Relaxed structures: Na2PdCl6

One point defect at a time was put into a sheet of Na2PdCl6: Na vacancy; Na-on-Pd antisite. The perfect cell has 36 atoms. Its lattice was held, and the atoms relaxed.

A sheet of Na2PdCl6, relaxed in r2SCAN:
36
Lattice="13.4205 0 0 -6.7102 11.6225 0 0 0 15.7154" pbc="T T F"
Cl -0.772 1.744 6.505
Cl 5.938 1.744 6.505
Cl 2.231 4.271 6.505
Cl 8.941 4.271 6.505
Cl -1.459 5.608 6.505
Cl 5.251 5.608 6.505
Cl -4.127 7.555 6.505
Cl 2.583 7.555 6.505
Cl -1.124 10.082 6.505
Cl 5.586 10.082 6.505
Cl -4.814 11.419 6.505
Cl 1.896 11.419 6.505
Na 3.355 1.937 7.544
Na 10.065 1.937 7.544
Na 0 7.748 7.544
Na 6.71 7.748 7.544
Pd 0 0 7.858
Pd 6.71 0 7.858
Pd -3.355 5.811 7.858
Pd 3.355 5.811 7.858
Na 0 3.874 8.171
Na 6.71 3.874 8.171
Na -3.355 9.685 8.171
Na 3.355 9.685 8.171
Cl 4.814 0.204 9.21
Cl 11.524 0.204 9.21
Cl 1.124 1.54 9.21
Cl 7.835 1.54 9.21
Cl 4.127 4.067 9.21
Cl 10.837 4.067 9.21
Cl 1.459 6.015 9.21
Cl 8.169 6.015 9.21
Cl -2.231 7.351 9.21
Cl 4.479 7.351 9.21
Cl 0.772 9.879 9.21
Cl 7.482 9.879 9.21

A sheet of Na2PdCl6, relaxed in PBEsol:
36
Lattice="13.31 0 0 -6.655 11.5268 0 0 0 15.7154" pbc="T T F"
Cl -0.718 1.746 6.513
Cl 5.937 1.746 6.513
Cl 2.175 4.268 6.513
Cl 8.83 4.268 6.513
Cl -1.456 5.512 6.513
Cl 5.199 5.512 6.513
Cl -4.046 7.509 6.513
Cl 2.609 7.509 6.513
Cl -1.153 10.032 6.513
Cl 5.502 10.032 6.513
Cl -4.784 11.276 6.513
Cl 1.871 11.276 6.513
Na 3.327 1.921 7.473
Na 9.982 1.921 7.473
Na 0 7.685 7.473
Na 6.655 7.685 7.473
Pd 0 0 7.858
Pd 6.655 0 7.858
Pd -3.327 5.763 7.858
Pd 3.327 5.763 7.858
Na 0 3.842 8.243
Na 6.655 3.842 8.243
Na -3.327 9.606 8.243
Na 3.327 9.606 8.243
Cl 4.784 0.251 9.203
Cl 11.439 0.251 9.203
Cl 1.153 1.495 9.203
Cl 7.808 1.495 9.203
Cl 4.046 4.018 9.203
Cl 10.701 4.018 9.203
Cl 1.456 6.014 9.203
Cl 8.111 6.014 9.203
Cl -2.175 7.258 9.203
Cl 4.48 7.258 9.203
Cl 0.718 9.781 9.203
Cl 7.373 9.781 9.203

A neutral Na vacancy in a sheet of Na2PdCl6, 36-atom cell, spin-polarized, relaxed in r2SCAN:
35
Lattice="13.4205 0 0 -6.7102 11.6225 0 0 0 15.7154" pbc="T T F"
Cl 5.882 1.643 6.478
Cl -0.897 1.676 6.508
Cl 9.038 4.208 6.503
Cl 2.347 4.272 6.478
Cl -1.453 5.723 6.503
Cl 5.255 5.75 6.508
Cl -4.23 7.502 6.503
Cl 2.507 7.564 6.544
Cl -1.003 10.008 6.508
Cl 5.616 10.012 6.544
Cl -4.873 11.519 6.478
Cl 1.942 11.48 6.544
Na 10.068 1.948 7.734
Na -0.011 7.745 7.734
Na 6.719 7.741 7.734
Pd -3.355 5.811 7.859
Pd 3.352 5.83 7.863
Pd 0.018 11.616 7.863
Pd 6.696 11.61 7.863
Na 0.054 3.843 7.977
Na 6.656 3.843 7.977
Na -3.355 9.748 7.977
Na 3.355 9.685 8.169
Cl 4.805 0.19 9.138
Cl 1.118 1.555 9.138
Cl 4.143 4.066 9.138
Cl 7.751 1.602 9.217
Cl 10.96 4.13 9.215
Cl 1.448 5.911 9.217
Cl 8.162 5.877 9.215
Cl -2.347 7.427 9.215
Cl 7.577 9.921 9.217
Cl 11.552 0.138 9.284
Cl 4.409 7.36 9.284
Cl 0.815 9.935 9.284

A neutral Na vacancy in a sheet of Na2PdCl6, 36-atom cell, spin-polarized, relaxed in PBEsol:
35
Lattice="13.31 0 0 -6.655 11.5268 0 0 0 15.7154" pbc="T T F"
Cl -0.76 1.714 6.513
Cl 6.001 1.692 6.473
Cl 8.848 4.253 6.511
Cl 2.189 4.351 6.473
Cl -1.452 5.536 6.511
Cl 5.192 5.564 6.513
Cl -4.068 7.502 6.511
Cl -1.105 10.012 6.513
Cl -4.863 11.247 6.473
Cl 2.624 7.58 6.558
Cl 5.434 10.009 6.558
Cl 1.925 11.228 6.558
Na 9.988 1.93 7.507
Na -0.011 7.685 7.507
Na 6.66 7.675 7.507
Pd -3.327 5.763 7.855
Pd 3.318 5.793 7.858
Pd 0.031 11.52 7.858
Pd 6.634 11.503 7.858
Na 0.066 3.804 8.182
Na 6.588 3.804 8.182
Na -3.327 9.682 8.182
Na 3.327 9.606 8.407
Cl 4.791 0.346 9.112
Cl 1.232 1.442 9.112
Cl 3.96 3.976 9.112
Cl 7.818 1.506 9.204
Cl 10.748 4.034 9.196
Cl 1.441 6.018 9.204
Cl 8.102 5.965 9.196
Cl -2.213 7.291 9.196
Cl 7.378 9.766 9.204
Cl 11.468 0.277 9.269
Cl 4.488 7.22 9.269
Cl 0.681 9.793 9.269

A neutral Na-on-Pd antisite in a sheet of Na2PdCl6, 36-atom cell, spin-polarized, relaxed in r2SCAN:
36
Lattice="13.4205 0 0 -6.7102 11.6225 0 0 0 15.7154" pbc="T T F"
Cl -0.804 2.04 6.227
Cl 5.345 9.907 6.227
Cl -4.542 11.298 6.227
Cl 5.988 1.779 6.527
Cl 2.178 4.309 6.506
Cl 8.886 4.296 6.527
Cl -1.469 5.51 6.519
Cl 5.257 5.548 6.527
Cl -4.067 7.581 6.506
Cl 2.673 7.596 6.519
Cl -1.204 10.139 6.519
Cl 1.889 11.354 6.506
Na 3.304 1.886 7.425
Na 10.136 1.918 7.425
Na 6.691 7.818 7.425
Na 0 7.748 7.475
Na 0 0 7.858
Pd 6.71 0 7.858
Pd -3.355 5.811 7.858
Pd 3.355 5.811 7.858
Na 6.71 3.874 8.24
Na 0.019 3.804 8.291
Na -3.425 9.704 8.291
Na 3.406 9.737 8.291
Cl 4.821 0.268 9.209
Cl 7.914 1.483 9.196
Cl 4.037 4.027 9.196
Cl 10.778 4.041 9.209
Cl 1.453 6.075 9.189
Cl 8.179 6.112 9.196
Cl -2.176 7.326 9.189
Cl 4.532 7.313 9.209
Cl 0.723 9.844 9.189
Cl 11.252 0.324 9.489
Cl 1.365 1.716 9.489
Cl 7.514 9.583 9.489

A neutral Na-on-Pd antisite in a sheet of Na2PdCl6, 36-atom cell, spin-polarized, relaxed in PBEsol:
36
Lattice="13.31 0 0 -6.655 11.5268 0 0 0 15.7154" pbc="T T F"
Cl -0.681 2.121 6.257
Cl 5.159 9.877 6.257
Cl -4.478 11.056 6.257
Cl 6.009 1.796 6.542
Cl 2.096 4.332 6.508
Cl 8.75 4.306 6.542
Cl -1.473 5.369 6.535
Cl 5.206 5.425 6.542
Cl -3.951 7.546 6.508
Cl 2.742 7.567 6.535
Cl -1.269 10.118 6.535
Cl 1.856 11.176 6.508
Na 3.252 1.836 7.279
Na 10.094 1.898 7.279
Na 6.619 7.793 7.279
Na 0 7.685 7.376
Na 0 0 7.858
Pd 6.655 0 7.858
Pd -3.327 5.763 7.858
Pd 3.327 5.763 7.858
Na 6.655 3.842 8.339
Na 0.036 3.734 8.437
Na -3.439 9.628 8.437
Na 3.403 9.691 8.437
Cl 4.799 0.351 9.207
Cl 7.924 1.408 9.18
Cl 3.913 3.96 9.18
Cl 10.606 3.981 9.207
Cl 1.449 6.102 9.173
Cl 8.128 6.158 9.18
Cl -2.095 7.221 9.173
Cl 4.559 7.195 9.207
Cl 0.646 9.731 9.173
Cl 11.133 0.471 9.458
Cl 1.496 1.65 9.458
Cl 7.336 9.406 9.458
